Relaxed point defects in As2Al3Zn5LiBeS8 (P1)

Each is one defect in a periodic cell, named by the atoms that it adds and removes. Nearby atoms may have rearranged, and its site needn't be the most stable one. Unless it was free, the lattice is the bulk crystal's, which may come from another functional.

P in place of one S atom (Al9As6Be3Li3PS23Zn15, charge +3), loosely relaxed in r2SCAN:
60
Lattice="-0.0082 8.4867 5.4197 -8.5755 0.0169 5.406 8.5886 -8.4827 5.4002" pbc="T T T"
S -2.614 0.815 2.695
As 4.348 -4.284 2.804
Zn 0.939 -1.72 4.028
Li -4.321 -0.158 4.025
Zn -0.882 1.752 3.97
As 0.016 0.024 5.348
S -3.37 -1.826 5.4
S 1.598 -3.461 5.462
S -5.187 1.58 5.458
S -1.592 3.436 5.518
S 1.563 5.017 5.572
Be 0.073 -4.308 6.587
Zn 3.357 -2.564 6.724
Al -1.722 -0.922 6.65
Al 1.765 0.981 6.657
Be 0.017 4.237 6.737
Zn 5.229 -5.842 6.821
Zn -3.415 2.452 6.754
Zn -5.212 -2.582 6.853
Al -6.856 0.956 6.854
Al -1.664 7.679 6.888
S 0.784 -5.896 7.928
S -0.864 -2.747 7.909
S 2.67 -0.663 7.931
S 0.882 2.674 7.996
S -7.77 2.771 8.017
S -6.017 -0.761 8.067
S -2.549 0.649 8.057
As -4.273 4.181 8.145
S -0.829 5.82 8.063
As 4.263 -4.151 8.245
S 7.602 -2.675 8.262
Zn 0.726 -1.349 8.712
Zn -0.988 1.943 9.044
Zn 2.685 -5.489 9.247
Zn -0.888 -6.717 9.423
Li 4.328 0.104 9.447
Al -2.496 -3.393 9.541
Li -4.324 -0.003 9.497
Zn -6.078 3.482 9.529
Al -2.504 5.042 9.476
Zn 2.611 3.371 9.601
Al 5.999 -3.444 9.674
Zn -7.886 6.731 9.731
S -3.343 -1.723 10.848
S 5.36 -1.589 10.813
S -5.155 1.762 10.793
S -1.545 3.379 10.785
As 0.005 -8.346 10.869
S -1.428 -4.869 10.9
As 0.185 -0.535 10.873
S 3.421 1.649 10.982
P 1.481 -2.351 11.705
Zn 3.771 -2.704 11.929
Zn -3.434 2.559 12.143
Al 1.707 0.868 12.153
Al -1.782 -0.976 12.293
Be -0.01 -4.04 12.364
S 2.197 -1.086 13.395
S -2.484 0.822 13.4

P in place of one S atom (Al9As6Be3Li3PS23Zn15, charge +2, atomic moments summing to 0.6 μB), relaxed in r2SCAN:
60
Lattice="-0.0082 8.4867 5.4197 -8.5755 0.0169 5.406 8.5886 -8.4827 5.4002" pbc="T T T"
S -2.557 0.856 2.722
As 4.302 -4.248 2.769
Zn -0.748 1.679 3.925
Zn 1.059 -1.729 4.044
Li -4.322 0.02 4.066
S -3.286 -1.721 5.374
As 0.101 -0.011 5.369
S -1.416 3.355 5.436
S 1.59 -3.477 5.515
S -5.22 1.716 5.457
S 1.628 5.086 5.457
Zn 5.172 -5.939 6.727
Be -0.007 -4.229 6.683
Zn 3.357 -2.572 6.73
Al -1.669 -0.845 6.733
Al -6.875 0.889 6.746
Al 1.811 0.945 6.731
Zn -3.341 2.509 6.653
Be 0.129 4.214 6.696
Zn -5.136 -2.539 6.75
Al -1.725 7.583 6.968
As -4.023 4.552 7.783
S -7.731 2.721 7.921
S 0.732 -5.76 8.016
S -0.852 -2.634 8.008
S -5.967 -0.751 8.009
S 2.577 -0.792 8.044
S -2.53 0.811 8.002
S 0.885 2.667 7.982
S 7.66 -2.685 8.094
S 5.95 0.748 8.084
S -0.64 5.817 8.09
As 4.269 -4.248 8.262
Zn -0.834 1.74 9.322
Zn -0.935 -6.752 9.378
Zn 0.842 -1.637 9.373
Li -4.253 0.033 9.433
Al -2.53 -3.366 9.489
Zn -6.169 3.459 9.486
Al -2.37 5.149 9.477
Zn -7.822 6.798 9.52
Zn 2.445 -5.052 9.575
Li 4.235 -0.079 9.599
Zn 2.567 3.386 9.563
Al 6.094 -3.539 9.655
S -1.64 -4.979 10.846
S 1.38 -3.415 10.848
As -0.037 0.048 10.799
S -5.135 1.805 10.753
S -1.583 3.48 10.799
S -3.36 -1.723 10.851
As 8.449 0.025 10.85
S 3.355 1.674 10.968
P 5.13 -2.256 11.458
Be -0.092 -4.221 12.105
Zn 2.887 -2.289 12.1
Al -1.739 -0.86 12.21
Al 1.626 0.974 12.242
Zn -3.398 2.582 12.164
S 2.39 -0.679 13.59

P in place of one S atom (Al9As6Be3Li3PS23Zn15, charge +1), relaxed in r2SCAN:
60
Lattice="-0.0082 8.4867 5.4197 -8.5755 0.0169 5.406 8.5886 -8.4827 5.4002" pbc="T T T"
S -2.601 0.795 2.562
S 2.44 -0.843 2.694
As 4.293 -4.261 2.836
Zn -0.909 1.677 3.839
Li -4.265 0.042 4.079
Zn 0.947 -1.708 4.228
S -1.556 3.428 5.279
As -0.078 0.051 5.378
S 1.55 -3.492 5.513
S 3.385 1.687 5.453
S 1.532 5.072 5.508
S -3.398 -1.655 5.607
S -5.142 1.699 5.565
Zn 5.157 -5.905 6.705
Zn -3.288 2.535 6.713
Be -0.089 4.187 6.662
Al -1.803 7.602 6.714
Be 0.058 -4.27 6.789
Zn 3.377 -2.579 6.775
Al -6.849 0.881 6.782
Al 1.682 0.9 6.775
Zn -5.253 -2.597 6.867
Al -1.702 -0.825 6.888
P -1.369 5.57 7.865
S 0.866 -5.809 8.046
S 2.522 -0.785 8.005
S -7.725 2.7 7.958
S 0.791 2.678 7.963
As -3.639 4.557 7.978
S -0.804 -2.642 8.086
S -2.556 0.834 8.129
As 4.3 -4.252 8.162
Zn -0.84 -6.75 9.375
Al 6.068 -3.38 9.432
Li -4.337 -0.019 9.447
Li 4.222 0.094 9.36
Zn -0.827 1.749 9.41
Zn -7.675 6.818 9.423
Al -2.502 -3.378 9.536
Zn 0.961 -1.7 9.49
Zn 2.596 -5.086 9.575
Zn 2.504 3.368 9.556
Zn -6.417 3.256 9.777
Al -2.429 5.16 9.916
S 5.209 -1.633 10.63
S -1.528 -4.973 10.837
S -3.338 -1.704 10.845
As 0.038 0.038 10.808
S 1.663 -3.421 10.933
S 3.375 1.67 10.882
S -1.542 3.43 11.002
Be 0.062 -4.183 12.075
Zn 3.491 -2.443 12.102
Al -1.688 -0.842 12.17
Al 1.745 0.913 12.229
Zn -3.434 2.562 12.241
S -0.794 -2.636 13.412
S 2.595 -0.781 13.485
S -2.532 0.8 13.45
As 0.004 0.03 16.208

P in place of one S atom (Al18As12Be6Li6PS47Zn30, charge -1), relaxed in r2SCAN:
120
Lattice="8.5689 8.4768 5.4223 -8.5886 8.4827 -5.4002 -8.564 -8.4558 10.8036" pbc="T T T"
Al -6.875 9.389 -4.012
S -6.047 7.701 -2.736
As -4.283 4.256 -2.607
As -4.301 12.717 -2.571
Zn -7.686 6.769 -1.365
Zn -6.037 3.397 -1.259
Al -11.094 5.096 -1.302
Al -2.514 5.086 -1.292
Li -4.304 8.493 -1.336
Al -2.481 13.582 -1.314
S -10.16 3.484 0.024
S -1.576 3.474 0.023
S -3.343 6.752 0.042
S -5.189 1.667 0.071
S -7.019 5.044 0.087
S -5.201 10.158 0.1
S -1.605 11.942 0.064
Zn -3.415 2.547 1.35
Be -8.562 4.236 1.284
Be 0.02 4.22 1.283
Be 0.009 12.693 1.292
Al -6.859 0.91 1.377
Zn -12.015 2.56 1.356
Zn -5.219 5.914 1.386
Al -1.705 7.615 1.38
Al -6.872 9.388 1.392
Al 1.714 9.376 1.394
Zn -3.423 11.041 1.375
S -2.559 0.776 2.634
S -7.77 2.686 2.577
S 0.792 2.68 2.591
S -9.421 5.827 2.636
S -0.836 5.818 2.633
S 0.802 11.149 2.602
S -0.851 14.296 2.646
S -6.058 7.694 2.66
S 2.538 7.683 2.656
S -2.571 9.252 2.66
As -12.86 4.247 2.793
As -4.272 4.238 2.782
As -4.293 12.727 2.812
Zn -9.456 1.746 3.962
Zn -0.876 1.718 3.959
Zn 0.911 6.761 4.045
Zn -0.875 10.201 3.971
Li -12.872 0.036 4.061
Li -4.301 0.006 4.053
Zn -6.034 3.411 4.147
Al -11.109 5.106 4.125
Al -2.517 5.091 4.108
Zn -7.687 6.781 4.081
Li -4.32 8.478 4.071
Li 4.288 8.469 4.063
Zn 2.53 3.391 4.152
S -11.915 -1.705 5.441
S -3.339 -1.727 5.436
As -8.572 0.034 5.371
As -0.001 0.024 5.385
S -10.168 3.485 5.415
S -1.584 3.485 5.435
S -3.347 6.746 5.447
As 0.001 8.5 5.385
S -13.769 1.7 5.493
S -5.189 1.678 5.481
S -7.004 5.037 5.479
S 1.56 5.043 5.504
S 5.223 6.741 5.464
S -5.204 10.159 5.486
Be 0.019 4.233 6.69
Be -8.571 4.272 6.721
Zn -5.208 -2.57 6.786
Al -1.705 -0.866 6.782
Al -10.275 -0.841 6.776
Al -6.86 0.917 6.792
Zn -11.999 2.602 6.775
Zn -3.437 2.574 6.774
Zn -5.255 5.939 6.803
Zn 3.378 5.913 6.785
Al -1.708 7.613 6.777
Al 6.871 7.61 6.766
Al -6.874 9.384 6.794
S -9.402 -2.642 8.03
S -11.122 0.809 8.049
S -2.557 0.796 8.042
S -7.751 2.673 7.991
S 0.809 2.691 7.985
P -9.378 5.801 8.026
S -0.846 5.822 8.042
S -2.557 9.263 8.046
S -6.036 -0.781 8.052
S -6.027 7.736 8.078
S 2.527 7.694 8.068
As -4.294 4.266 8.204
Zn -0.861 1.737 9.37
Zn -9.433 1.766 9.382
Zn -7.762 6.738 9.374
Zn -6.033 -5.076 9.545
Zn -7.659 -1.705 9.453
Li -4.306 0.027 9.463
Al -2.53 5.105 9.526
Zn 0.896 6.77 9.458
Zn -6.063 3.431 9.566
Zn 2.54 3.399 9.564
S -3.35 -1.699 10.821
As -8.564 0.041 10.786
As -0.016 0.048 10.788
S -1.584 3.501 10.844
As -8.551 8.507 10.795
S -7 -3.428 10.9
S -5.194 1.701 10.893
S 1.56 5.045 10.907
S -7.016 5.067 10.926
Be 0.021 4.233 12.104
Zn -5.17 -2.566 12.186
Al -1.685 -0.903 12.224
Zn -3.427 2.576 12.188
Zn -5.235 5.929 12.203
S -2.559 0.819 13.439
S 0.804 2.687 13.4
Zn -0.87 1.706 14.779
